Relaxed structures: Fdd2 Sr3P4(010) on F-43m GaP(110)

2 cells of Sr3P4(010) on 4 of GaP(110), with [10-1] along [1-10]; the film is strained by +2.8% and −2.5% in the plane and +0.0% along its normal. The learned potential PET-MAD placed the film on the substrate, for up to three pairs of terminations. DFT then relaxed up to 6 Å on each side of the interface, with the rest of the substrate held and the rest of the film rigid, and the same atoms of each slab alone.

The interface (40 Ga, 88 P and 36 Sr atoms), relaxed in r2SCAN+rVV10:
164
Lattice="-7.6854 0 0 -3.8427 -10.8689 0 0 0 57.6" pbc="T T F"
P -7.692 -9.667 6.789
P -3.849 -9.667 6.789
P -7.692 -4.232 6.789
P -3.849 -4.232 6.789
Ga -9.613 -8.53 7.389
Ga -5.77 -8.53 7.389
Ga -5.77 -3.096 7.389
Ga -1.927 -3.096 7.389
Ga -7.686 -5.433 8.838
Ga -3.843 -5.433 8.838
Ga -3.843 0.001 8.838
Ga 0 0.001 8.838
P -9.609 -6.791 8.924
P -5.766 -6.791 8.924
P -5.766 -1.357 8.924
P -1.924 -1.357 8.924
P -7.686 -9.533 10.816
P -3.843 -9.533 10.816
P -7.686 -4.099 10.816
P -3.843 -4.099 10.816
Ga -9.606 -8.165 10.853
Ga -5.763 -8.165 10.853
Ga -5.763 -2.731 10.853
Ga -1.92 -2.731 10.853
P -9.607 -6.793 12.752
P -5.764 -6.793 12.752
Ga -7.685 -5.434 12.752
Ga -3.843 -5.434 12.752
P -5.764 -1.359 12.752
P -1.921 -1.359 12.752
Ga -3.843 0 12.752
Ga 0 0 12.752
P -7.685 -9.51 14.673
P -3.843 -9.51 14.673
Ga -9.607 -8.152 14.673
Ga -5.764 -8.152 14.673
P -7.685 -4.076 14.673
P -3.843 -4.076 14.673
Ga -5.764 -2.717 14.673
Ga -1.921 -2.717 14.673
P -9.607 -6.793 16.594
P -5.764 -6.793 16.594
Ga -7.685 -5.434 16.594
Ga -3.843 -5.434 16.594
P -5.764 -1.359 16.594
P -1.921 -1.359 16.594
Ga -3.843 0 16.594
Ga 0 0 16.594
P -7.685 -9.51 18.516
P -3.843 -9.51 18.516
Ga -9.607 -8.152 18.516
Ga -5.764 -8.152 18.516
P -7.685 -4.076 18.516
P -3.843 -4.076 18.516
Ga -5.764 -2.717 18.516
Ga -1.921 -2.717 18.516
P -9.626 -6.778 20.4
Ga -7.685 -5.438 20.431
Ga -3.876 -5.431 20.449
P -1.895 -1.372 20.415
Ga -7.675 0 20.45
Ga -3.806 -0.018 20.414
P -5.778 -6.815 20.474
P -5.743 -1.355 20.463
Ga -9.593 -8.204 22.25
P -7.65 -9.492 22.327
Ga -1.972 -2.718 22.333
P -3.845 -9.527 22.395
P -3.854 -4.087 22.384
P -7.664 -4.015 22.361
Ga -5.743 -2.668 22.439
Ga -5.699 -8.103 22.479
Ga -7.462 -5.753 23.871
Ga -4.021 -0.247 23.951
P -9.41 -6.907 24.122
Ga -3.596 -5.466 24.281
P -2.11 -1.46 24.273
Ga -0.237 -0.023 24.305
P -5.56 -6.847 24.516
P -5.936 -1.42 24.473
P -2.818 -4.643 26.414
Sr -8.178 -2.51 26.472
P -4.388 -10.14 26.577
Sr -10.26 -7.804 26.694
Sr -4.401 -2.284 27.256
Sr -6.167 -7.831 27.573
P -8.188 -10.076 27.657
P -2.222 -0.111 27.727
P -6.32 -4.661 27.78
P -4.234 -5.481 27.852
P -8.662 -8.416 29.13
P -6.804 -2.92 29.118
Sr -9.035 -5.072 29.247
Sr -10.877 -10.612 29.285
Sr -7.051 -10.568 30.652
Sr -5.16 -5.073 30.702
P -4.847 -8.395 30.777
P -2.939 -2.948 30.81
P -4.318 -10.117 32.124
Sr -9.939 -7.824 32.143
P -2.397 -4.682 32.124
Sr -8.017 -2.39 32.143
P -7.924 -5.515 32.167
P -6.003 -0.081 32.167
P -8.312 -10.027 33.474
Sr -6.135 -7.749 33.537
P -6.39 -4.593 33.474
Sr -4.214 -2.314 33.537
Sr -10.941 -10.464 35.07
P -3.515 -7.307 35.136
Sr -9.019 -5.029 35.07
P -1.593 -1.873 35.136
P -5.044 -8.227 36.447
P -3.122 -2.793 36.447
Sr -7.063 -10.539 36.466
P -7.203 -7.399 36.481
Sr -5.141 -5.105 36.466
P -5.281 -1.964 36.481
P -7.747 -5.671 37.802
P -5.826 -0.237 37.802
Sr -9.929 -7.835 37.898
Sr -8.008 -2.4 37.898
Sr -6.087 -7.835 39.39
Sr -4.166 -2.401 39.39
P -3.898 -5.671 39.483
P -1.977 -0.236 39.483
Sr -10.899 -10.541 40.823
P -8.885 -8.232 40.848
P -3.357 -7.399 40.804
Sr -8.978 -5.107 40.823
P -6.963 -2.798 40.848
P -1.436 -1.965 40.804
Sr -7.096 -10.466 42.217
P -7.351 -7.31 42.154
Sr -5.175 -5.031 42.217
P -5.43 -1.876 42.154
P -4.475 -10.024 43.816
Sr -9.98 -7.747 43.75
P -2.554 -4.59 43.816
Sr -8.059 -2.312 43.75
Sr -6.102 -7.822 45.147
P -4.083 -5.51 45.128
Sr -4.181 -2.388 45.147
P -2.162 -0.076 45.128
P -8.164 -10.116 45.162
P -6.242 -4.682 45.162
P -8.696 -8.383 46.477
P -6.774 -2.949 46.477
Sr -10.911 -10.527 46.6
Sr -8.989 -5.092 46.6
Sr -7.036 -10.586 48.067
Sr -5.115 -5.151 48.067
P -4.867 -8.377 48.184
P -2.946 -2.942 48.184
Sr -9.837 -7.877 49.33
Sr -7.916 -2.442 49.33
P -7.986 -5.467 49.549
P -6.065 -0.032 49.549
P -4.343 -10.05 49.644
P -2.422 -4.616 49.644
P -8.299 -10.095 50.827
Sr -6.303 -7.793 50.787
P -6.378 -4.66 50.827
Sr -4.382 -2.359 50.787

The strained slab of Fdd2 Sr3P4(010) alone (48 P and 36 Sr atoms), relaxed in r2SCAN+rVV10:
84
Lattice="-7.6854 0 0 -3.8427 -10.8689 0 0 0 38.4" pbc="T T F"
P -4.426 -10.115 7.032
Sr -10.113 -7.808 7.026
P -2.505 -4.681 7.033
Sr -8.192 -2.373 7.027
P -8.167 -10.097 8.183
P -6.245 -4.663 8.184
P -4.118 -5.503 8.298
P -2.196 -0.068 8.297
Sr -5.975 -7.906 8.499
Sr -4.054 -2.471 8.499
P -8.701 -8.402 9.636
P -6.78 -2.968 9.636
Sr -10.871 -10.591 9.783
Sr -8.95 -5.157 9.783
Sr -7.059 -10.524 11.229
Sr -5.137 -5.089 11.229
P -4.828 -8.392 11.369
P -2.907 -2.957 11.369
P -4.295 -10.129 12.679
Sr -9.916 -7.837 12.698
P -7.901 -5.528 12.723
P -2.374 -4.695 12.679
Sr -7.994 -2.403 12.698
P -5.98 -0.094 12.723
P -8.289 -10.04 14.029
P -6.368 -4.606 14.029
Sr -6.113 -7.761 14.092
Sr -4.191 -2.327 14.092
Sr -10.918 -10.477 15.625
Sr -8.997 -5.042 15.625
P -3.492 -7.32 15.691
P -1.571 -1.886 15.691
Sr -7.04 -10.552 17.021
P -5.021 -8.24 17.003
P -7.18 -7.412 17.037
Sr -5.119 -5.118 17.021
P -3.1 -2.806 17.003
P -5.259 -1.977 17.037
P -7.724 -5.684 18.358
P -5.803 -0.25 18.358
Sr -9.907 -7.847 18.454
Sr -7.985 -2.413 18.454
Sr -6.064 -7.848 19.945
Sr -4.143 -2.414 19.945
P -3.875 -5.684 20.038
P -1.954 -0.249 20.038
Sr -10.877 -10.554 21.379
P -8.862 -8.245 21.403
P -3.335 -7.412 21.36
Sr -8.955 -5.12 21.379
P -6.941 -2.811 21.403
P -1.413 -1.978 21.36
P -7.328 -7.323 22.71
P -5.407 -1.889 22.71
Sr -7.073 -10.479 22.773
Sr -5.152 -5.044 22.773
Sr -9.957 -7.759 24.306
Sr -8.036 -2.325 24.306
P -4.452 -10.037 24.372
P -2.531 -4.603 24.372
P -8.141 -10.129 25.718
Sr -6.079 -7.835 25.702
P -4.06 -5.523 25.683
P -6.219 -4.694 25.718
Sr -4.158 -2.401 25.702
P -2.139 -0.088 25.683
P -8.673 -8.396 27.032
P -6.752 -2.962 27.032
Sr -10.888 -10.54 27.156
Sr -8.966 -5.105 27.156
Sr -7.013 -10.599 28.623
Sr -5.092 -5.164 28.623
P -4.844 -8.39 28.739
P -2.923 -2.955 28.739
Sr -9.815 -7.89 29.886
Sr -7.893 -2.455 29.886
P -7.963 -5.48 30.105
P -6.042 -0.045 30.105
P -4.32 -10.063 30.199
P -2.399 -4.629 30.199
Sr -6.28 -7.806 31.342
Sr -4.359 -2.372 31.342
P -8.276 -10.108 31.383
P -6.355 -4.673 31.383
